Relaxed structures from a DFT study of these cases:
- bis(tert-butylimido)bis(dimethylamido)molybdenum adsorbed on a full inhibitor layer of (dimethylamino)trimethylsilane (bound by SiMe3(NMe2) → SiC5H14N* + ½ H2; 2.0 per nm²) on bare W(110)
- the reaction [C5H14NSi]* + Mo(NtBu)2(NMe2)2 → NMe2* + [C5H14NSi]Mo(NtBu)2(NMe2)* (Mo(NtBu)2(NMe2)2 = bis(tert-butylimido)bis(dimethylamido)molybdenum) at a full inhibitor layer of (dimethylamino)trimethylsilane (bound by SiMe3(NMe2) → SiC5H14N* + ½ H2; 2.0 per nm²) on bare W(110)
- the reaction Mo(NtBu)2(NMe2)2 → Mo(NtBu)2(NMe2)* + NMe2* (Mo(NtBu)2(NMe2)2 = bis(tert-butylimido)bis(dimethylamido)molybdenum) at a full inhibitor layer of (dimethylamino)trimethylsilane (bound by SiMe3(NMe2) → SiC5H14N* + ½ H2; 2.0 per nm²) on bare W(110)
- the reaction Mo(NtBu)2(NMe2)2 → Mo(NtBu)(NMe2)2* + NtBu* (Mo(NtBu)2(NMe2)2 = bis(tert-butylimido)bis(dimethylamido)molybdenum) at a full inhibitor layer of (dimethylamino)trimethylsilane (bound by SiMe3(NMe2) → SiC5H14N* + ½ H2; 2.0 per nm²) on bare W(110)
- bis(tert-butylimido)bis(dimethylamido)molybdenum adsorbed on a full inhibitor layer of (dimethylamino)trimethylsilane (bound by SiMe3(NMe2) → SiC5H14N* + ½ H2; 2.0 per nm²), less one molecule per cell, on bare W(110)
- the reaction Mo(NtBu)2(NMe2)2 → Mo(NtBu)2(NMe2)* + NMe2* (Mo(NtBu)2(NMe2)2 = bis(tert-butylimido)bis(dimethylamido)molybdenum) at a full inhibitor layer of (dimethylamino)trimethylsilane (bound by SiMe3(NMe2) → SiC5H14N* + ½ H2; 2.0 per nm²), less one molecule per cell, on bare W(110)

They can include metastable forms and reference structures, such as a clean host or a free molecule. Learned potentials proposed many of the starting structures, and made any amorphous part.

A slab (C15H42N3Si3W84), relaxed in r2SCAN+rVV10 with the first 42 atoms held:
147
Lattice="12.9382 0 0 -5.9863 11.47 0 0 0 25" pbc="T T F"
W 3.862 0.273 6
W 11.586 0.819 6
W 6.373 1.365 6
W 1.159 1.912 6
W 8.883 2.458 6
W 3.669 3.004 6
W -1.545 3.55 6
W 6.179 4.096 6
W 0.965 4.643 6
W 8.69 5.189 6
W 3.476 5.735 6
W -1.738 6.281 6
W 5.986 6.827 6
W 0.772 7.374 6
W 8.497 7.92 6
W 3.283 8.466 6
W -1.931 9.012 6
W 5.793 9.558 6
W 0.579 10.104 6
W -4.635 10.651 6
W 3.09 11.197 6
W 0 0 8.235
W 7.724 0.546 8.235
W 2.51 1.092 8.235
W 10.235 1.639 8.235
W 5.021 2.185 8.235
W -0.193 2.731 8.235
W 7.531 3.277 8.235
W 2.317 3.823 8.235
W 10.042 4.37 8.235
W 4.828 4.916 8.235
W -0.386 5.462 8.235
W 7.338 6.008 8.235
W 2.124 6.554 8.235
W -3.09 7.101 8.235
W 4.635 7.647 8.235
W -0.579 8.193 8.235
W 7.145 8.739 8.235
W 1.931 9.285 8.235
W -3.283 9.832 8.235
W 4.441 10.378 8.235
W -0.772 10.924 8.235
W 3.867 0.27 10.473
W 11.59 0.819 10.479
W 6.367 1.374 10.457
W 1.159 1.898 10.491
W 8.882 2.465 10.481
W 3.661 2.989 10.466
W -1.538 3.559 10.461
W 6.185 4.115 10.47
W 0.956 4.632 10.475
W 8.684 5.188 10.488
W 3.475 5.731 10.462
W -1.746 6.267 10.473
W 5.981 6.833 10.473
W 0.778 7.381 10.484
W 8.486 7.907 10.474
W 3.28 8.469 10.481
W -1.932 9.01 10.459
W 5.813 9.561 10.457
W 0.582 10.104 10.487
W -4.62 10.662 10.475
W 3.072 11.182 10.463
W 10.219 1.655 12.56
W 5.075 2.175 12.591
W 2.311 3.814 12.613
W 4.8 4.912 12.6
W -0.403 5.43 12.637
W 2.117 6.539 12.625
W -3.105 7.087 12.617
W 4.6 7.667 12.605
W -0.594 8.176 12.615
W 7.127 8.777 12.61
W -3.291 9.819 12.594
W 4.423 10.357 12.616
W -0.743 10.908 12.612
W 0.007 0.038 12.722
W 7.75 0.499 12.665
W -0.185 2.733 12.684
W 7.556 3.267 12.661
W 9.996 4.381 12.734
W 7.304 6.052 12.745
W 2.569 1.091 12.761
W 1.879 9.219 12.812
C 9.407 0.268 14.293
H 4.29 10.95 14.471
C -0.214 1.301 14.621
H 9.904 1.162 14.745
H -0.31 2.439 14.7
H 7.93 3.261 14.715
C 8.954 3.77 14.653
H 11.786 0.969 15.086
H 5.082 5.764 15.134
N 7.178 6.046 15.144
N 2.752 1.031 15.183
H 4.485 2.244 15.176
H 9.568 3.032 15.186
H -2.781 7.238 15.219
N 1.912 9.323 15.218
H -1.48 11.351 15.16
H 6.177 7.898 15.335
H 7.943 8.008 15.307
H -2.96 10.389 15.314
H 2.985 3.134 15.43
H 6.018 4.275 15.379
H 2.519 7.313 15.416
H 3.85 8.477 15.422
H -0.168 9.708 15.424
H 0.287 8.002 15.483
H 6.295 0.891 15.57
C 5.97 5.337 15.628
C -2.47 11.315 15.624
C 3.507 2.209 15.674
C 7.102 7.423 15.68
Si 2.41 11.014 15.693
Si 8.68 5.232 15.759
C 2.834 8.298 15.775
C 0.578 9.01 15.795
Si 1.076 0.976 15.897
H 7.669 10.008 15.903
C -2.898 6.489 16.012
H -1.94 5.965 16.076
C 7.015 0.614 16.336
H 7.49 1.536 16.69
H 5.853 5.458 16.712
C -5.232 10.78 16.672
H -2.343 11.309 16.718
H 3.672 2.146 16.758
H 7.111 7.425 16.78
H 1.074 3.281 16.872
H 2.811 8.305 16.872
H 0.612 9.046 16.894
H 4.485 10.288 16.919
H -3.067 7.023 16.954
H 6.505 0.157 17.187
H 6.724 10.822 17.152
C 3.591 10.869 17.152
C 0.951 2.265 17.255
H 9.897 0.41 17.428
H -4.502 10.493 17.432
H 7.571 3.805 17.519
C 8.325 4.595 17.499
H -0.054 2.195 17.681
H 9.251 4.177 17.907
H 3.119 10.427 18.033
H 1.663 2.116 18.07
H 8.004 5.386 18.183

A slab (C27H72MoN7Si3W84, net moment 0.9 μB), relaxed in r2SCAN+rVV10 with the first 42 atoms held:
194
Lattice="12.9382 0 0 -5.9863 11.47 0 0 0 30" pbc="T T F"
W 3.862 0.273 6
W 11.586 0.819 6
W 6.373 1.365 6
W 1.159 1.912 6
W 8.883 2.458 6
W 3.669 3.004 6
W -1.545 3.55 6
W 6.179 4.096 6
W 0.965 4.643 6
W 8.69 5.189 6
W 3.476 5.735 6
W -1.738 6.281 6
W 5.986 6.827 6
W 0.772 7.374 6
W 8.497 7.92 6
W 3.283 8.466 6
W -1.931 9.012 6
W 5.793 9.558 6
W 0.579 10.104 6
W -4.635 10.651 6
W 3.09 11.197 6
W 0 0 8.235
W 7.724 0.546 8.235
W 2.51 1.092 8.235
W 10.235 1.639 8.235
W 5.021 2.185 8.235
W -0.193 2.731 8.235
W 7.531 3.277 8.235
W 2.317 3.823 8.235
W 10.042 4.37 8.235
W 4.828 4.916 8.235
W -0.386 5.462 8.235
W 7.338 6.008 8.235
W 2.124 6.554 8.235
W -3.09 7.101 8.235
W 4.635 7.647 8.235
W -0.579 8.193 8.235
W 7.145 8.739 8.235
W 1.931 9.285 8.235
W -3.283 9.832 8.235
W 4.441 10.378 8.235
W -0.772 10.924 8.235
W -1.539 3.555 10.441
W 3.864 0.274 10.473
W 11.587 0.814 10.476
W 6.366 1.375 10.457
W 1.167 1.905 10.496
W 8.878 2.463 10.475
W 3.66 2.984 10.474
W 6.184 4.117 10.477
W 0.968 4.637 10.487
W 8.682 5.186 10.484
W 3.469 5.723 10.484
W -1.746 6.268 10.462
W 5.981 6.832 10.465
W 0.784 7.385 10.489
W 8.488 7.909 10.471
W 3.271 8.459 10.493
W -1.93 9.015 10.457
W 5.812 9.561 10.46
W 0.584 10.102 10.483
W -4.621 10.663 10.473
W 3.075 11.178 10.462
W 10.217 1.654 12.55
W 5.061 2.177 12.601
W 4.849 4.908 12.586
W -0.446 5.424 12.587
W -3.097 7.098 12.598
W 4.617 7.651 12.612
W -0.592 8.189 12.604
W 7.126 8.773 12.604
W -3.289 9.811 12.592
W 4.411 10.356 12.624
W -0.738 10.913 12.599
W -0.013 0.037 12.713
W 7.744 0.51 12.651
W -0.202 2.712 12.656
W 7.559 3.265 12.67
W 2.257 3.82 12.717
W 9.994 4.374 12.711
W 2.171 6.526 12.737
W 2.556 1.103 12.76
W 7.349 6.051 12.752
W 1.873 9.202 12.818
C 9.383 0.31 14.281
N 2.022 5.173 14.499
H 4.211 10.952 14.498
C -0.262 1.335 14.613
C 9.016 3.725 14.641
H 9.912 1.189 14.717
H -0.136 2.464 14.693
H 7.953 3.303 14.72
H -0.117 5.542 14.7
H 11.703 1.158 15.09
H 3.957 4.572 15.076
H -1.675 10.975 15.148
N 2.625 0.745 15.193
H 4.386 1.915 15.245
H 9.588 2.946 15.161
H 5.372 6.108 15.236
N 7.446 6.116 15.162
N 1.894 9.477 15.247
H -3.214 10.09 15.155
C 0.78 5.236 15.274
H -2.298 6.919 15.301
H 6.599 8.025 15.296
H 8.374 8.017 15.29
H 6.055 0.784 15.417
H 6.092 4.5 15.429
H -0.199 9.738 15.414
C 3.093 5.08 15.504
H 2.625 7.549 15.461
H 0.349 8.071 15.538
H 3.887 8.773 15.502
H 2.896 2.777 15.589
C -2.684 10.962 15.562
C 6.191 5.554 15.697
C 7.491 7.5 15.662
H 7.087 9.927 15.679
Si 2.304 11.186 15.677
C 3.421 1.848 15.76
H 0.539 4.277 15.751
Si 8.855 5.169 15.785
C 2.875 8.538 15.836
C 0.581 9.101 15.82
Si 0.946 0.767 15.881
H 3.409 6.048 15.897
H 0.864 6.001 16.061
C -2.622 6.282 16.13
C 6.81 0.716 16.195
H 7.148 1.735 16.408
H 2.755 4.5 16.372
H -1.774 5.643 16.398
C 7.364 10.571 16.511
H -2.615 10.848 16.656
H 3.603 1.712 16.836
H 6.125 5.669 16.789
H 7.475 7.526 16.762
H 2.829 8.542 16.932
H 0.593 9.176 16.919
H -2.844 6.911 17
H 6.374 0.308 17.113
H -4.839 10.064 17.14
H 4.315 10.634 17.094
H 6.471 10.735 17.121
C 3.378 11.178 17.222
H 1.338 2.85 17.321
C 0.924 1.848 17.42
H 9.609 0.747 17.471
H 7.6 3.769 17.454
C 8.41 4.5 17.493
H -0.121 1.953 17.731
H 9.291 3.998 17.908
H 5.563 8.376 18.002
H 2.858 10.752 18.086
H 1.45 1.353 18.242
H 0.143 4.811 18.205
H 8.116 5.279 18.201
H 1.285 7.071 18.169
H 7.675 7.396 19.017
H 4.115 8.55 19.002
C 5.206 8.566 19.016
H 4.46 1.037 19.176
Mo 4.266 4.822 19.194
H 6.771 1.957 19.342
C 0.125 4.846 19.295
C 1.214 7.1 19.258
H 5.539 9.562 19.321
N 2.537 5.066 19.406
N 5.306 6.2 19.524
H 0.268 7.573 19.535
H 3.098 2.108 19.57
N 4.98 3.032 19.602
H -0.826 5.284 19.611
H 2.038 7.707 19.64
H 0.185 3.823 19.671
C 4.133 1.873 19.811
H 6.974 3.644 19.848
C 1.299 5.678 19.821
C 6.357 2.756 19.972
C 5.733 7.499 19.98
C 7.265 7.54 20.019
H 7.614 8.504 20.395
H 7.651 6.75 20.666
H 4.182 1.532 20.855
H 6.42 2.422 21.017
C 1.268 5.712 21.353
H 4.079 7.716 21.356
C 5.17 7.74 21.384
H 0.34 6.169 21.705
H 2.112 6.288 21.735
H 1.334 4.7 21.755
H 5.491 8.713 21.762
H 5.514 6.965 22.07

A slab (C27H72MoN7Si3W84), relaxed in r2SCAN+rVV10 with the first 42 atoms held:
194
Lattice="12.9382 0 0 -5.9863 11.47 0 0 0 30" pbc="T T F"
W 3.862 0.273 6
W 11.586 0.819 6
W 6.373 1.365 6
W 1.159 1.912 6
W 8.883 2.458 6
W 3.669 3.004 6
W -1.545 3.55 6
W 6.179 4.096 6
W 0.965 4.643 6
W 8.69 5.189 6
W 3.476 5.735 6
W -1.738 6.281 6
W 5.986 6.827 6
W 0.772 7.374 6
W 8.497 7.92 6
W 3.283 8.466 6
W -1.931 9.012 6
W 5.793 9.558 6
W 0.579 10.104 6
W -4.635 10.651 6
W 3.09 11.197 6
W 0 0 8.235
W 7.724 0.546 8.235
W 2.51 1.092 8.235
W 10.235 1.639 8.235
W 5.021 2.185 8.235
W -0.193 2.731 8.235
W 7.531 3.277 8.235
W 2.317 3.823 8.235
W 10.042 4.37 8.235
W 4.828 4.916 8.235
W -0.386 5.462 8.235
W 7.338 6.008 8.235
W 2.124 6.554 8.235
W -3.09 7.101 8.235
W 4.635 7.647 8.235
W -0.579 8.193 8.235
W 7.145 8.739 8.235
W 1.931 9.285 8.235
W -3.283 9.832 8.235
W 4.441 10.378 8.235
W -0.772 10.924 8.235
W 3.868 0.271 10.474
W 11.597 0.814 10.473
W 6.372 1.378 10.465
W 1.162 1.894 10.478
W 8.878 2.47 10.479
W 3.666 2.991 10.469
W -1.536 3.567 10.461
W 6.185 4.116 10.472
W 0.962 4.64 10.488
W 8.684 5.191 10.488
W 3.476 5.736 10.464
W -1.753 6.261 10.477
W 5.98 6.832 10.472
W 0.764 7.354 10.483
W 8.482 7.908 10.473
W 3.276 8.455 10.475
W -1.933 9.009 10.458
W 5.806 9.565 10.47
W 0.585 10.113 10.471
W -4.621 10.656 10.475
W 3.085 11.2 10.465
W 10.248 1.68 12.534
W 5.103 2.168 12.611
W 2.342 3.771 12.582
W 4.792 4.913 12.605
W -3.12 7.094 12.616
W 4.561 7.68 12.603
W -0.603 8.207 12.592
W 7.116 8.782 12.628
W 1.905 9.245 12.63
W -3.303 9.805 12.598
W -0.708 10.914 12.606
W 0.016 0.032 12.725
W 7.792 0.508 12.733
W 2.597 1.067 12.738
W -0.162 2.714 12.676
W 7.558 3.271 12.653
W -0.387 5.393 12.714
W 7.288 6.071 12.724
W 2.073 6.566 12.738
W 4.41 10.373 12.659
W 10.003 4.412 12.754
C 9.447 0.45 14.405
H 10.138 1.36 14.524
N 0.792 6.005 14.468
H 4.256 11.084 14.539
C -0.08 1.277 14.661
H -0.196 2.412 14.714
H 7.915 3.22 14.674
C 8.88 3.845 14.667
H -0.023 7.968 14.788
H 1.638 4.104 14.881
H 4.886 5.674 14.938
H 11.928 0.938 15.141
H 4.726 1.922 15.144
N 6.97 6.004 15.124
H -1.416 11.074 15.056
N 2.895 0.883 15.182
H 9.553 3.143 15.169
H 5.855 4.196 15.229
H 5.903 7.811 15.238
H 1.731 9.581 15.24
H -2.964 10.221 15.214
C 0.101 6.994 15.301
C 1.222 4.971 15.409
H 7.66 7.982 15.354
H 4.255 9.264 15.435
H 3.326 2.949 15.474
C 5.752 5.251 15.489
H -2.936 7.151 15.453
C -2.4 11.099 15.543
H -0.873 6.619 15.604
C 3.763 1.974 15.674
C 6.811 7.369 15.658
Si 8.43 5.209 15.829
H 6.415 0.329 15.897
Si 1.232 0.908 15.903
H 7.569 9.977 15.919
H 0.372 4.601 16.002
H 6.934 1.978 16.111
H 1.987 5.366 16.096
Si 8.849 0.47 16.191
H 0.676 7.211 16.208
C -3.261 6.515 16.282
C 1.876 9.391 16.317
C 7.087 0.962 16.477
H 2.133 8.345 16.454
C 4.266 9.545 16.497
H 5.531 5.348 16.561
H -2.243 11.033 16.633
H -2.382 6.009 16.691
H 5.109 10.206 16.685
C -5.143 10.722 16.683
H 3.968 1.865 16.75
H 6.735 7.365 16.76
H 0.937 9.614 16.829
H 10.312 2.376 16.853
N 2.986 10.218 16.859
H 1.644 3.099 17.127
H -3.668 7.153 17.074
H 4.383 8.637 17.096
C 10.024 1.423 17.3
H -4.353 10.342 17.334
H 6.906 10.858 17.306
C 1.258 2.108 17.36
H 6.826 0.918 17.537
H 10.941 0.859 17.486
H 7.228 3.7 17.49
C 7.935 4.53 17.527
H 3.359 6.346 17.603
H 0.234 2.233 17.727
H 8.834 4.173 18.039
H 1.854 1.702 18.184
H 7.501 5.315 18.156
H 9.568 1.631 18.271
H 0.884 6.404 18.277
C 3.604 6.169 18.652
H 3.613 5.089 18.822
H 4.606 6.562 18.843
H -0.095 9.539 19.049
Mo 2.844 9.965 19.018
H -0.712 11.202 18.988
H 6.568 9.33 19.078
H 12.607 0.389 19.344
C 1.182 6.258 19.317
N 2.547 8.254 19.256
H 1.178 5.185 19.526
C -0.068 10.507 19.549
C 2.576 6.848 19.566
N 1.287 11.015 19.623
H 6.763 1.578 19.822
N 4.296 10.577 19.792
H 0.445 6.743 19.96
C 6.306 9.249 20.134
C 7.344 0.801 20.341
H 5.719 8.34 20.276
C 12.308 0.28 20.387
H 8.375 1.139 20.421
H -0.502 10.39 20.553
C 5.499 10.472 20.583
H 11.723 1.157 20.669
H 7.229 9.165 20.713
H 0.272 0.249 21.001
C 2.969 6.661 21.035
H 3.963 7.071 21.218
H 2.976 5.599 21.292
H 6.926 0.701 21.353
H 2.258 7.174 21.684
C 5.095 10.327 22.055
H 4.492 9.428 22.192
H 4.506 11.189 22.372
H 5.982 10.258 22.688

A slab (C22H58MoN6Si2W84), relaxed in r2SCAN+rVV10 with the first 42 atoms held:
173
Lattice="12.9382 0 0 -5.9863 11.47 0 0 0 27.5" pbc="T T F"
W 3.862 0.273 6
W 11.586 0.819 6
W 6.373 1.365 6
W 1.159 1.912 6
W 8.883 2.458 6
W 3.669 3.004 6
W -1.545 3.55 6
W 6.179 4.096 6
W 0.965 4.643 6
W 8.69 5.189 6
W 3.476 5.735 6
W -1.738 6.281 6
W 5.986 6.827 6
W 0.772 7.374 6
W 8.497 7.92 6
W 3.283 8.466 6
W -1.931 9.012 6
W 5.793 9.558 6
W 0.579 10.104 6
W -4.635 10.651 6
W 3.09 11.197 6
W 0 0 8.235
W 7.724 0.546 8.235
W 2.51 1.092 8.235
W 10.235 1.639 8.235
W 5.021 2.185 8.235
W -0.193 2.731 8.235
W 7.531 3.277 8.235
W 2.317 3.823 8.235
W 10.042 4.37 8.235
W 4.828 4.916 8.235
W -0.386 5.462 8.235
W 7.338 6.008 8.235
W 2.124 6.554 8.235
W -3.09 7.101 8.235
W 4.635 7.647 8.235
W -0.579 8.193 8.235
W 7.145 8.739 8.235
W 1.931 9.285 8.235
W -3.283 9.832 8.235
W 4.441 10.378 8.235
W -0.772 10.924 8.235
W -1.557 3.562 10.438
W 3.869 0.268 10.463
W 11.596 0.825 10.489
W 6.375 1.38 10.459
W 1.17 1.906 10.496
W 8.883 2.465 10.478
W 3.66 2.975 10.482
W 6.183 4.116 10.479
W 0.958 4.632 10.468
W 8.678 5.189 10.485
W 3.464 5.715 10.479
W -1.751 6.27 10.47
W 5.979 6.834 10.463
W 0.773 7.373 10.468
W 8.484 7.916 10.474
W 3.282 8.46 10.467
W -1.928 9.013 10.464
W 5.813 9.579 10.476
W 0.584 10.103 10.463
W -4.616 10.678 10.489
W 3.086 11.19 10.464
W 7.76 0.506 12.643
W 10.262 1.65 12.588
W 5.07 2.188 12.594
W -0.19 2.78 12.647
W 4.841 4.922 12.601
W -0.411 5.458 12.601
W 2.124 6.579 12.629
W -3.099 7.092 12.605
W 4.606 7.649 12.597
W -0.578 8.196 12.618
W 7.116 8.773 12.607
W -3.294 9.809 12.617
W 4.394 10.378 12.634
W -0.771 10.916 12.591
W 7.569 3.237 12.67
W 10.012 4.376 12.712
W 7.339 6.054 12.73
W 1.909 9.255 12.685
W 12.864 0.073 12.841
W 2.577 1.049 12.827
W 2.315 3.818 12.76
C 2.57 10.407 14.439
H 8.211 0.021 14.628
C 8.94 3.747 14.632
H 3.716 10.489 14.57
H 7.869 3.343 14.706
H 11.127 1.989 14.764
H -0.78 11.117 14.787
N 2.6 0.972 14.877
N 2.232 4.018 14.903
N 12.533 0.436 14.965
Mo 1.062 2.138 15.027
H 0.441 5.147 15.003
H 1.966 6.125 14.988
H -0.24 8.863 15.004
H 5.279 6.124 15.097
N 7.366 6.177 15.102
H -2.915 9.789 15.103
H 5.252 1.39 15.222
H 9.469 2.947 15.165
H -2.656 7.167 15.198
H 6.538 8.104 15.175
H 10.435 0.404 15.295
C 1.481 5.183 15.346
H 8.31 8.069 15.256
C 11.284 1.081 15.374
H 4.123 3.229 15.393
H 6.047 4.547 15.365
H 4.4 8.364 15.54
H 7.581 10.184 15.516
C 4.936 0.398 15.558
C 6.104 5.608 15.603
C 7.403 7.57 15.588
C 3.429 3.993 15.739
H 3.913 4.968 15.693
Si 8.766 5.222 15.742
H 0.343 7.343 15.725
C 3.453 0.322 15.911
H -1.796 5.822 15.902
H 5.859 10.149 15.902
C 6.754 10.783 15.876
C -2.731 6.379 15.958
C -0.032 8.348 15.955
C -2.883 10.312 16.073
Si 2.424 9.705 16.215
H 5.546 0.107 16.419
H 11.347 1.435 16.407
H 1.463 5.251 16.444
H 3.261 7.364 16.433
C 3.72 8.355 16.399
H -0.98 8.224 16.479
H -3.828 10.179 16.59
N 0.515 2.598 16.68
H 5.993 5.753 16.687
H 7.333 7.614 16.686
H -2.102 9.837 16.666
H 3.154 3.803 16.781
N 0.871 9.134 16.766
H -2.792 6.863 16.94
H 6.964 11.135 16.895
H 8.424 0.604 16.989
C 3.279 0.954 17.297
H 3.705 1.953 17.34
H -1.804 3.66 17.256
H 4.314 8.484 17.309
C 2.847 11.132 17.369
H 2.222 1.018 17.547
H 7.482 3.912 17.457
C 8.285 4.652 17.473
H -0.631 4.963 17.473
H 3.927 11.259 17.468
C -1.011 4.037 17.905
H 3.789 0.335 18.039
C 0.11 2.999 18.003
H 9.145 4.191 17.962
H 7.966 5.485 18.107
H 1.186 7.499 18.103
C 0.906 8.566 18.111
H 1.664 4.506 18.305
H 11.65 1.35 18.357
H 2.442 10.984 18.372
H -0.083 8.641 18.577
H 1.618 9.09 18.75
C -0.394 1.783 18.805
C 1.281 3.61 18.795
H 0.376 1.01 18.854
H 2.098 2.895 18.897
H -1.431 4.263 18.889
H -0.64 2.087 19.825
H 0.943 3.892 19.795

A slab (C22H58MoN6Si2W84), relaxed in r2SCAN+rVV10 with the first 42 atoms held:
173
Lattice="12.9382 0 0 -5.9863 11.47 0 0 0 27.5" pbc="T T F"
W 3.862 0.273 6
W 11.586 0.819 6
W 6.373 1.365 6
W 1.159 1.912 6
W 8.883 2.458 6
W 3.669 3.004 6
W -1.545 3.55 6
W 6.179 4.096 6
W 0.965 4.643 6
W 8.69 5.189 6
W 3.476 5.735 6
W -1.738 6.281 6
W 5.986 6.827 6
W 0.772 7.374 6
W 8.497 7.92 6
W 3.283 8.466 6
W -1.931 9.012 6
W 5.793 9.558 6
W 0.579 10.104 6
W -4.635 10.651 6
W 3.09 11.197 6
W 0 0 8.235
W 7.724 0.546 8.235
W 2.51 1.092 8.235
W 10.235 1.639 8.235
W 5.021 2.185 8.235
W -0.193 2.731 8.235
W 7.531 3.277 8.235
W 2.317 3.823 8.235
W 10.042 4.37 8.235
W 4.828 4.916 8.235
W -0.386 5.462 8.235
W 7.338 6.008 8.235
W 2.124 6.554 8.235
W -3.09 7.101 8.235
W 4.635 7.647 8.235
W -0.579 8.193 8.235
W 7.145 8.739 8.235
W 1.931 9.285 8.235
W -3.283 9.832 8.235
W 4.441 10.378 8.235
W -0.772 10.924 8.235
W -1.555 3.564 10.442
W 3.87 0.272 10.459
W 11.59 0.826 10.485
W 6.372 1.376 10.454
W 1.167 1.909 10.495
W 8.879 2.46 10.471
W 3.659 2.979 10.481
W 6.178 4.118 10.473
W 0.958 4.628 10.471
W 8.679 5.187 10.479
W 3.466 5.718 10.48
W -1.752 6.269 10.465
W 5.979 6.835 10.465
W 0.775 7.376 10.468
W 8.483 7.91 10.474
W 3.286 8.468 10.473
W -1.932 9.012 10.458
W 5.811 9.579 10.482
W 0.588 10.105 10.465
W -4.621 10.684 10.494
W 3.089 11.187 10.47
W 7.743 0.5 12.646
W 10.254 1.652 12.589
W 5.081 2.188 12.605
W 7.58 3.231 12.638
W 4.832 4.924 12.599
W -0.405 5.45 12.611
W 2.126 6.595 12.611
W -3.1 7.084 12.611
W 4.614 7.657 12.61
W -0.577 8.189 12.597
W 7.122 8.746 12.608
W -3.29 9.808 12.593
W -0.769 10.904 12.594
W -0.204 2.738 12.665
W 10.028 4.377 12.696
W 7.352 6.028 12.741
W 1.907 9.266 12.711
W 4.402 10.392 12.659
W -0.008 0.046 12.848
W 2.601 1.082 12.811
W 2.278 3.852 12.761
C 2.539 10.492 14.453
H 8.118 0.098 14.607
C 9.04 3.585 14.582
H 3.663 10.666 14.579
H 8 3.102 14.651
N 2.766 1.203 14.833
H 0.093 5.013 14.822
H -0.916 10.776 14.78
H 5.38 1.925 14.919
N 2.017 4.099 14.886
N -0.022 0.13 15.02
Mo 1.029 2.082 15.017
H 5.25 5.755 15.002
H 9.638 2.8 15.074
N 7.331 5.919 15.099
H 1.503 6.146 15.052
H 11.039 1.098 15.181
H -2.549 10.12 15.154
H 6.089 4.209 15.276
C 1.089 5.147 15.286
H -2.726 7.04 15.298
H 6.371 7.761 15.328
H 8.142 7.858 15.337
H 0.507 8.047 15.276
H 3.997 3.684 15.365
H -4.402 10.29 15.407
C 6.082 5.267 15.532
C -1.757 10.783 15.507
H 5.083 10.84 15.635
C 11.622 0.313 15.667
Si 8.773 5.016 15.743
C 7.288 7.277 15.677
H 6.92 9.628 15.701
C 3.757 0.725 15.834
C 3.172 4.258 15.762
H 3.462 5.314 15.806
H 3.448 7.753 15.818
C -5.393 10.519 15.785
C 5.028 1.589 15.908
H -1.817 5.726 15.996
C -2.781 6.235 16.041
H 5.843 0.981 16.312
C 0.222 8.205 16.322
Si 2.37 9.93 16.277
H 0.903 5.114 16.367
H -0.873 8.249 16.362
H 4.645 8.886 16.438
H -1.294 10.34 16.387
H 4.898 2.458 16.549
C 3.611 8.552 16.549
H 5.912 5.389 16.61
H 11.765 0.591 16.712
N 0.408 2.492 16.656
H 2.939 3.926 16.782
H 7.271 7.245 16.778
N 0.802 9.432 16.825
H -5.336 10.788 16.846
H 9.559 0.558 16.882
H 0.535 7.326 16.908
H -2.888 6.691 17.032
C 3.181 0.715 17.254
C 2.767 11.442 17.321
H 7.883 0.631 17.385
H 7.491 3.583 17.352
C 8.24 4.375 17.431
H -3.561 11.414 17.377
H 2.731 1.68 17.481
H 10.814 2.567 17.499
H -1.497 4.219 17.45
H 3.495 8.135 17.554
H 3.986 0.519 17.968
C -0.028 2.737 18.009
C -1.459 3.275 17.995
H 9.097 3.962 17.962
H 7.826 5.17 18.059
H 0.861 4.73 18.215
C 0.411 9.643 18.208
H -0.683 9.6 18.296
H 3.064 11.182 18.341
H 12.246 0.704 18.51
H 0.735 10.616 18.573
H 1.916 3.407 18.738
C 0.884 3.76 18.712
H 1.014 1.017 18.858
C 0.016 1.453 18.864
H 0.812 8.87 18.883
H 11.114 3.444 19.012
H 0.548 3.904 19.742
H -0.248 1.695 19.897
